Relaxed structures: Fm-3m Xe(100) on R3c Ag3AsS3(11-20)

6 cells of Xe(100) on 2 of Ag3AsS3(11-20), with [01-1] along [1-102]; the film is strained by +1.1% and −3.8% in the plane and +2.4% along its normal. The learned potential PET-MAD placed the film on the substrate, for up to three pairs of terminations. DFT then relaxed up to 6 Å on each side of the interface, with the rest of the substrate held and the rest of the film rigid, and the same atoms of each slab alone.

The interface (Ag60As20S60Xe36), relaxed in r2SCAN+rVV10:
176
Lattice="-3.0532 7.9772 0 -10.649 -7.9772 0 0 0 60.48" pbc="T T F"
S -9.632 -3.913 7.834
S -5.834 4.064 7.834
S -7.887 0.233 8.314
S -1.036 0.233 8.314
Ag -11.705 -5.183 8.408
Ag -7.907 2.795 8.408
Ag -11.347 -2.427 8.602
Ag -4.496 -2.428 8.602
Ag -9.972 -0.137 9.553
Ag -3.12 -0.137 9.553
As -8.455 -3.236 9.654
As -4.657 4.741 9.654
S -7.059 -5.064 9.754
S -3.261 2.913 9.754
As -10.354 -7.172 10.019
As -6.556 0.805 10.019
S -12.098 -1.048 10.377
S -5.246 -1.048 10.377
Ag -12.03 -4.182 11.145
Ag -8.232 3.795 11.145
S -9.627 -3.768 11.588
S -5.829 4.209 11.588
S -8.017 0.377 11.735
S -1.166 0.376 11.735
Ag -10.583 1.812 11.915
Ag -3.732 1.812 11.915
Ag -10.289 -1.586 12.514
Ag -3.438 -1.586 12.514
Ag -7.114 -1.595 12.918
Ag -3.317 6.383 12.918
Ag -10.774 -6.376 13.53
Ag -6.976 1.601 13.53
S -6.183 -3.733 13.585
S -2.385 4.244 13.585
S -11.332 0.349 13.712
S -4.481 0.349 13.712
Ag -8.465 -4.213 14.305
Ag -4.668 3.764 14.305
S -8.541 -0.98 15.244
S -1.69 -0.98 15.244
As -11.754 -3.103 15.37
As -4.903 -3.103 15.37
As -9.855 0.886 15.37
As -3.004 0.886 15.37
S -10.44 -4.968 15.496
S -6.642 3.009 15.496
Ag -13.418 -0.225 16.435
Ag -6.566 -0.224 16.435
S -6.38 -3.639 17.028
S -2.582 4.338 17.028
Ag -8.875 -2.387 17.21
S -11.135 0.255 17.155
S -4.284 0.255 17.155
Ag -5.077 5.59 17.21
Ag -9.013 -5.583 17.822
Ag -5.216 2.394 17.822
Ag -8.641 2.394 18.275
Ag -1.79 2.394 18.275
Ag -12.301 -2.387 18.887
Ag -5.449 -2.387 18.887
S -7.709 0.255 18.942
S -0.858 0.255 18.942
S -9.806 -3.639 19.069
S -6.008 4.338 19.069
Ag -9.992 -0.225 19.662
Ag -3.141 -0.225 19.662
S -7.015 -4.968 20.601
S -3.217 3.009 20.601
As -10.227 -7.091 20.727
As -8.328 -3.103 20.727
As -6.429 0.886 20.727
As -4.53 4.875 20.727
S -11.967 -0.98 20.854
S -5.116 -0.98 20.854
Ag -11.891 -4.213 21.792
Ag -8.093 3.764 21.792
S -7.907 0.349 22.385
S -1.056 0.349 22.385
S -9.608 -3.733 22.512
S -5.81 4.244 22.512
Ag -10.402 1.601 22.567
Ag -3.55 1.601 22.567
Ag -10.54 -1.595 23.179
Ag -3.689 -1.595 23.179
Ag -7.114 -1.595 23.632
Ag -3.317 6.383 23.632
Ag -10.774 -6.376 24.244
Ag -6.976 1.601 24.244
S -6.183 -3.733 24.299
S -2.385 4.244 24.299
S -11.332 0.349 24.426
S -4.481 0.349 24.426
Ag -8.465 -4.213 25.02
Ag -4.668 3.764 25.02
S -8.541 -0.98 25.958
S -1.69 -0.98 25.958
As -11.754 -3.103 26.084
As -4.903 -3.103 26.084
As -9.855 0.886 26.084
As -3.004 0.886 26.084
S -10.44 -4.968 26.211
S -6.642 3.009 26.211
Ag -13.418 -0.225 27.149
Ag -6.566 -0.224 27.149
S -6.38 -3.639 27.742
S -2.582 4.338 27.742
Ag -8.875 -2.387 27.924
S -11.135 0.255 27.869
S -4.284 0.255 27.869
Ag -5.077 5.59 27.924
Ag -9.207 -5.647 28.563
Ag -5.387 2.33 28.553
Ag -8.462 2.399 28.981
Ag -1.606 2.417 29.014
Ag -5.578 -2.218 29.548
Ag -12.461 -2.215 29.569
S -9.909 -3.587 29.732
S -6.092 4.37 29.726
S -7.764 0.212 29.848
S -0.888 0.233 29.885
Ag -10.161 -0.198 30.333
Ag -3.29 -0.179 30.313
S -7.216 -5.073 31.106
S -3.383 2.897 31.148
As -8.459 -3.179 31.46
As -4.659 4.775 31.468
S -12.041 -1.069 31.723
S -5.174 -1.07 31.694
As -10.367 -7.203 31.816
As -6.561 0.768 31.751
Ag -11.891 -4.138 31.92
Ag -8.114 3.856 31.858
Ag -9.454 1.624 32.943
Ag -9.864 -1.157 33.106
Ag -3.004 -1.169 33.05
Ag -2.655 1.644 33.053
S -6.045 4.224 33.132
S -9.81 -3.729 33.155
S -7.726 0.086 33.56
S -0.91 0.071 33.6
Xe -6.487 -3.523 35.677
Xe -4.232 1.849 35.907
Xe -11.809 -1.154 36.101
Xe -10.623 -5.196 36.594
Xe -5.534 5.969 36.679
Xe -8.151 0.547 37.086
Xe -2.788 4.426 39.656
Xe -9.395 -2.287 39.767
Xe -5.286 -0.839 39.76
Xe -1.241 0.454 39.838
Xe -10.938 1.776 39.816
Xe -6.838 3.214 39.851
Xe -10.637 -4.861 42.917
Xe -6.578 -3.532 42.917
Xe -12.164 -0.873 42.917
Xe -8.105 0.457 42.917
Xe -4.046 1.786 42.917
Xe -5.573 5.775 42.917
Xe -9.371 -2.202 46.052
Xe -5.312 -0.873 46.052
Xe -1.254 0.457 46.052
Xe -10.898 1.786 46.052
Xe -6.839 3.116 46.052
Xe -2.78 4.446 46.052
Xe -10.65 -4.861 49.259
Xe -6.591 -3.531 49.259
Xe -12.176 -0.872 49.259
Xe -8.118 0.457 49.259
Xe -4.059 1.787 49.259
Xe -5.586 5.775 49.259
Xe -9.374 -2.204 52.487
Xe -5.316 -0.874 52.487
Xe -1.257 0.455 52.487
Xe -10.901 1.785 52.487
Xe -6.842 3.114 52.487
Xe -2.784 4.444 52.487

The strained slab of Fm-3m Xe(100) alone (Xe36), relaxed in r2SCAN+rVV10:
36
Lattice="-3.0532 7.9772 0 -10.649 -7.9772 0 0 0 30.24" pbc="T T F"
Xe -10.645 -4.875 7.123
Xe -6.587 -3.546 7.123
Xe -12.172 -0.887 7.123
Xe -8.113 0.442 7.123
Xe -4.055 1.772 7.123
Xe -5.581 5.761 7.123
Xe -9.378 -2.199 10.348
Xe -5.321 -0.87 10.348
Xe -1.261 0.46 10.348
Xe -10.906 1.79 10.348
Xe -6.846 3.12 10.348
Xe -2.789 4.449 10.348
Xe -10.637 -4.863 13.548
Xe -6.578 -3.534 13.548
Xe -12.163 -0.875 13.548
Xe -8.105 0.455 13.548
Xe -4.046 1.784 13.548
Xe -5.573 5.773 13.548
Xe -9.371 -2.204 16.682
Xe -5.312 -0.875 16.682
Xe -1.254 0.455 16.682
Xe -10.897 1.784 16.682
Xe -6.839 3.114 16.682
Xe -2.78 4.443 16.682
Xe -10.649 -4.863 19.89
Xe -6.591 -3.534 19.89
Xe -12.176 -0.875 19.89
Xe -8.117 0.455 19.89
Xe -4.059 1.785 19.89
Xe -5.585 5.773 19.89
Xe -9.374 -2.206 23.117
Xe -5.315 -0.876 23.117
Xe -1.257 0.453 23.117
Xe -10.9 1.783 23.117
Xe -6.842 3.112 23.117
Xe -2.783 4.442 23.117
